Relaxed structures: Cs2TaI6

Films of Cs2TaI6 with (111) faces were cut to different thicknesses. Each has the bulk's composition, and bare surfaces. Indices refer to the conventional cell of the ordered crystal (Fm-3m). The in-plane lattice was held at the bulk's, and all atoms relaxed.

Cs2TaI6 (Fm-3m), relaxed in PBEsol (GPAW):
{"group": "Fm-3m", "cell": {"a": 11.364}, "sites": [["Cs", "8c", 0.25, 0.25, 0.25], ["I", "24e", 0, 0, 0.2442], ["Ta", "4a", 0, 0, 0]]}

Cs2TaI6 (Fm-3m), relaxed in LDA (SIESTA):
{"group": "Fm-3m", "cell": {"a": 11.07}, "sites": [["Cs", "8c", 0.25, 0.25, 0.25], ["I", "24e", 0, 0, 0.2485], ["Ta", "4a", 0, 0, 0]]}

The (111) surface of Cs2TaI6 (Fm-3m), 6.6 Å film, relaxed in r2SCAN (VASP):
9
Lattice="8.2416 0 0 -4.1208 7.1374 0 0 0 16.2785" pbc="T T F"
I -1.974 3.618 6.511
I 1.974 3.618 6.511
I 0 7.038 6.511
Cs 0 0 6.698
Ta 0 4.758 8.139
Cs 4.121 2.379 9.58
I 0 2.479 9.767
I -1.974 5.898 9.767
I 1.974 5.898 9.767

The (111) surface of Cs2TaI6 (Fm-3m), 6.6 Å film, relaxed in PBEsol (GPAW):
9
Lattice="8.0351 0 0 -4.0176 6.9586 0 0 0 16.2785" pbc="T T F"
I -1.96 3.508 6.524
I 1.96 3.508 6.524
I 0 6.902 6.524
Cs 0 0 6.726
Ta 0 4.639 8.139
Cs 4.018 2.32 9.552
I 0 2.376 9.755
I -1.96 5.77 9.755
I 1.96 5.77 9.755

The (111) surface of Cs2TaI6 (Fm-3m), 6.6 Å film, relaxed in LDA (SIESTA):
9
Lattice="7.828 0 0 -3.914 6.7792 0 0 0 16.2785" pbc="T T F"
I -1.94 3.4 6.531
I 1.94 3.4 6.531
I 0 6.759 6.531
Cs 0 0 6.767
Ta 0 4.519 8.139
Cs 3.914 2.26 9.511
I 0 2.28 9.747
I -1.94 5.639 9.747
I 1.94 5.639 9.747

The (111) surface of Cs2TaI6 (Fm-3m), 13.1 Å film, relaxed in r2SCAN (VASP):
18
Lattice="8.2416 0 0 -4.1208 7.1374 0 0 0 22.8355" pbc="T T F"
I -1.984 3.613 6.423
I 1.984 3.613 6.423
I 0 7.049 6.423
Cs 0 0 6.598
Ta 0 4.758 8.019
Cs 4.121 2.379 9.709
I 0 2.486 9.666
I -1.968 5.894 9.666
I 1.968 5.894 9.666
Cs 0 4.758 13.127
I 2.153 1.243 13.17
I 6.089 1.243 13.17
I 4.121 4.651 13.17
Ta 4.121 2.379 14.817
Cs 0 0 16.238
I 4.121 0.088 16.413
I 2.137 3.525 16.413
I 6.105 3.525 16.413

The (111) surface of Cs2TaI6 (Fm-3m), 13.1 Å film, relaxed in PBEsol (GPAW):
18
Lattice="8.0351 0 0 -4.0176 6.9586 0 0 0 22.8355" pbc="T T F"
I -1.968 3.503 6.521
I 1.968 3.503 6.521
I 0 6.911 6.521
Cs 0 0 6.704
Ta 0 4.639 8.112
Cs 4.018 2.32 9.738
I 0 2.383 9.74
I -1.954 5.767 9.74
I 1.954 5.767 9.74
I 2.064 1.192 13.096
I 5.971 1.192 13.096
Cs 0 4.639 13.097
I 4.018 4.575 13.096
Ta 4.018 2.32 14.723
Cs 0 0 16.131
I 4.018 0.047 16.315
I 2.05 3.456 16.315
I 5.986 3.456 16.315

The (111) surface of Cs2TaI6 (Fm-3m), 13.1 Å film, relaxed in LDA (SIESTA):
18
Lattice="7.828 0 0 -3.914 6.7792 0 0 0 22.8355" pbc="T T F"
I -1.95 3.394 6.62
I 1.95 3.394 6.62
I 0 6.771 6.62
Cs 0 0 6.822
Ta 0 4.519 8.202
I 0 2.286 9.817
Cs 3.914 2.26 9.773
I -1.934 5.636 9.817
I 1.934 5.636 9.817
I 1.98 1.143 13.018
I 5.848 1.143 13.018
I 3.914 4.493 13.018
Cs 0 4.519 13.063
Ta 3.914 2.26 14.633
Cs 0 0 16.013
I 3.914 0.008 16.215
I 1.964 3.385 16.215
I 5.864 3.385 16.215

The (111) surface of Cs2TaI6 (Fm-3m), 19.7 Å film, relaxed in r2SCAN (VASP):
27
Lattice="8.2416 0 0 -4.1208 7.1374 0 0 0 29.3926" pbc="T T F"
I -1.982 3.614 6.368
I 1.982 3.614 6.368
I 0 7.047 6.368
Cs 0 0 6.539
Ta 0 4.758 7.969
I 0 2.485 9.611
I -1.969 5.895 9.611
I 1.969 5.895 9.611
Cs 4.121 2.379 9.651
Cs 0 4.758 13.046
I 2.143 1.237 13.084
I 6.099 1.237 13.084
I 4.121 4.663 13.084
Ta 4.121 2.379 14.696
Cs 0 0 16.347
I 4.121 0.095 16.309
I 2.143 3.521 16.309
I 6.099 3.521 16.309
Cs 4.121 2.379 19.742
I 0 2.273 19.782
I -2.152 6.001 19.782
I 2.152 6.001 19.782
Ta 0 0 21.424
Cs 0 4.758 22.854
I 1.982 1.145 23.024
I 6.259 1.145 23.024
I 4.121 4.848 23.024

The (111) surface of Cs2TaI6 (Fm-3m), 19.7 Å film, relaxed in PBEsol (GPAW):
27
Lattice="8.0351 0 0 -4.0176 6.9586 0 0 0 29.3926" pbc="T T F"
I -1.968 3.503 6.515
I 1.968 3.503 6.515
I 0 6.912 6.515
Cs 0 0 6.694
Ta 0 4.639 8.106
Cs 4.018 2.32 9.744
I 0 2.383 9.732
I -1.954 5.767 9.732
I 1.954 5.767 9.732
I 2.056 1.187 13.092
I 5.979 1.187 13.092
Cs 0 4.639 13.066
I 4.018 4.585 13.092
Ta 4.018 2.32 14.696
Cs 0 0 16.327
I 4.018 0.054 16.3
I 2.056 3.452 16.3
I 5.979 3.452 16.3
Cs 4.018 2.32 19.648
I 0 2.256 19.661
I -2.063 5.83 19.661
I 2.063 5.83 19.661
Ta 0 0 21.287
Cs 0 4.639 22.698
I 1.968 1.136 22.878
I 6.067 1.136 22.878
I 4.018 4.686 22.878

The (111) surface of Cs2TaI6 (Fm-3m), 19.7 Å film, relaxed in LDA (SIESTA):
27
Lattice="7.828 0 0 -3.914 6.7792 0 0 0 29.3926" pbc="T T F"
I -1.95 3.394 6.704
I 1.95 3.394 6.704
I 0 6.771 6.704
Cs 0 0 6.903
Ta 0 4.519 8.286
I 0 2.285 9.899
Cs 3.914 2.26 9.869
I -1.935 5.637 9.899
I 1.935 5.637 9.899
I 1.97 1.137 13.106
I 5.858 1.137 13.106
Cs 0 4.519 13.116
I 3.914 4.504 13.106
Ta 3.914 2.26 14.696
Cs 0 0 16.277
I 3.914 0.015 16.286
I 1.97 3.382 16.286
I 5.858 3.382 16.286
I 0 2.235 19.494
Cs 3.914 2.26 19.523
I -1.979 5.662 19.494
I 1.979 5.662 19.494
Ta 0 0 21.107
Cs 0 4.519 22.49
I 1.95 1.126 22.688
I 5.878 1.126 22.688
I 3.914 4.527 22.688
